Relaxed structures: Fm-3m CaTe(100) on I-42d ZnSnSb2(100)

4 cells of CaTe(100) on 1 of ZnSnSb2(100), with [001] along [010]; the film is strained by −0.8% and −1.1% in the plane and +0.6% along its normal. The learned potential PET-MAD placed the film on the substrate, for up to three pairs of terminations. DFT then relaxed up to 6 Å on each side of the interface, with the rest of the substrate held and the rest of the film rigid, and the same atoms of each slab alone.

The interface (24 Ca, 28 Sb, 14 Sn, 24 Te and 14 Zn atoms), relaxed in r2SCAN+rVV10:
104
Lattice="6.2872 0 0 0 12.6159 0 0 0 56" pbc="T T F"
Sb 1.197 2.341 7.461
Sb 5.503 4.49 7.503
Sn 3.279 3.416 9.137
Sn 0.525 6.521 9.206
Zn 0.417 0.639 9.293
Zn 2.335 8.564 9.587
Sb 1.504 11.023 10.376
Sb 4.619 7.722 10.63
Sb 4.748 1.572 10.711
Sb 1.657 4.729 11.047
Zn 6.251 3.111 12.249
Sn 6.218 9.465 12.204
Sn 3.087 12.535 12.246
Zn 3.195 6.328 12.334
Sb 4.715 4.731 13.665
Sb 1.404 1.577 13.833
Sb 1.74 7.885 13.833
Sb 4.715 11.039 14.002
Zn 0 0 15.405
Sn 3.144 3.154 15.405
Sn 0 6.308 15.405
Zn 3.144 9.462 15.405
Sb 1.572 11.039 16.809
Sb 4.884 1.577 16.977
Sb 4.547 7.885 16.977
Sb 1.572 4.731 17.145
Sn 3.144 0 18.549
Zn 0 3.154 18.549
Zn 3.144 6.308 18.549
Sn 0 9.462 18.549
Sb 4.715 4.731 19.952
Sb 1.404 1.577 20.121
Sb 1.74 7.885 20.121
Sb 4.715 11.039 20.289
Zn 0 0 21.692
Sn 3.144 3.154 21.692
Sn 0 6.308 21.692
Zn 3.144 9.462 21.692
Sb 1.572 11.039 23.096
Sb 4.884 1.577 23.264
Sb 4.547 7.885 23.264
Sb 1.572 4.731 23.432
Zn 3.078 6.34 24.769
Sn 3.212 12.517 24.845
Zn 0.015 3.13 24.855
Sn 0.08 9.454 24.884
Sb 4.635 4.769 26.079
Sb 1.543 1.564 26.356
Sb 1.654 7.716 26.495
Sb 4.77 10.973 26.724
Zn 3.891 8.575 27.586
Zn 5.908 0.541 27.734
Sn 2.977 3.417 27.938
Sn 5.751 6.562 27.957
Sb 5.078 2.261 29.496
Sb 0.719 4.444 29.548
Te 1.456 8.16 32.378
Te 4.603 11.296 32.4
Te 1.476 1.828 32.456
Te 4.588 5.032 32.459
Ca 4.603 1.838 32.644
Ca 4.6 8.165 32.623
Ca 1.459 11.3 32.625
Ca 1.462 5.011 32.653
Ca 1.458 1.843 35.683
Te 4.603 1.845 35.745
Te 1.451 5 35.746
Ca 4.596 5.002 35.687
Ca 1.454 8.151 35.66
Te 4.597 8.157 35.724
Te 1.455 11.301 35.723
Ca 4.599 11.308 35.664
Te 1.453 1.845 38.89
Ca 4.597 1.845 38.89
Ca 1.453 4.999 38.89
Te 4.597 4.999 38.89
Te 1.453 8.153 38.89
Ca 4.597 8.153 38.89
Ca 1.453 11.306 38.89
Te 4.597 11.306 38.89
Ca 1.453 1.845 42.088
Te 4.597 1.845 42.088
Te 1.453 4.999 42.088
Ca 4.597 4.999 42.088
Ca 1.453 8.153 42.088
Te 4.597 8.153 42.088
Te 1.453 11.306 42.088
Ca 4.597 11.306 42.088
Te 1.459 1.849 45.249
Te 4.603 5.003 45.249
Te 1.459 8.157 45.249
Te 4.603 11.311 45.249
Ca 4.604 1.848 45.304
Ca 1.461 5.002 45.304
Ca 4.604 8.156 45.304
Ca 1.461 11.31 45.304
Ca 1.459 1.847 48.349
Ca 4.603 5.001 48.349
Ca 1.459 8.155 48.349
Ca 4.603 11.309 48.349
Te 4.603 1.849 48.521
Te 1.459 5.003 48.521
Te 4.603 8.157 48.521
Te 1.459 11.311 48.521

The strained slab of Fm-3m CaTe(100) alone (24 Ca and 24 Te atoms), relaxed in r2SCAN+rVV10:
48
Lattice="6.2872 0 0 0 12.6159 0 0 0 30.24" pbc="T T F"
Te 1.446 1.839 7.09
Te 4.59 4.993 7.089
Te 1.445 8.147 7.089
Te 4.589 11.301 7.09
Ca 4.59 1.837 7.263
Ca 1.447 4.991 7.263
Ca 4.589 8.145 7.262
Ca 1.446 11.298 7.263
Ca 1.445 1.836 10.301
Ca 4.589 4.99 10.3
Ca 1.445 8.145 10.3
Ca 4.589 11.297 10.3
Te 4.589 1.838 10.36
Te 1.445 4.992 10.36
Te 4.588 8.146 10.359
Te 1.445 11.301 10.359
Te 1.442 1.836 13.521
Ca 4.585 1.836 13.521
Ca 1.442 4.99 13.521
Te 4.585 4.99 13.521
Te 1.442 8.144 13.521
Ca 4.585 8.144 13.521
Ca 1.442 11.298 13.521
Te 4.585 11.298 13.521
Ca 1.442 1.836 16.718
Te 4.585 1.836 16.718
Te 1.442 4.99 16.718
Ca 4.585 4.99 16.718
Ca 1.442 8.144 16.718
Te 4.585 8.144 16.718
Te 1.442 11.298 16.718
Ca 4.585 11.298 16.718
Te 1.448 1.84 19.879
Ca 4.593 1.84 19.934
Ca 1.449 4.994 19.934
Te 4.591 4.994 19.879
Te 1.448 8.148 19.879
Ca 4.593 8.148 19.934
Ca 1.449 11.302 19.934
Te 4.591 11.302 19.879
Ca 1.448 1.839 22.979
Ca 4.592 4.993 22.979
Ca 1.448 8.147 22.979
Ca 4.592 11.301 22.979
Te 4.591 1.841 23.151
Te 1.448 4.994 23.151
Te 4.591 8.148 23.151
Te 1.448 11.302 23.151
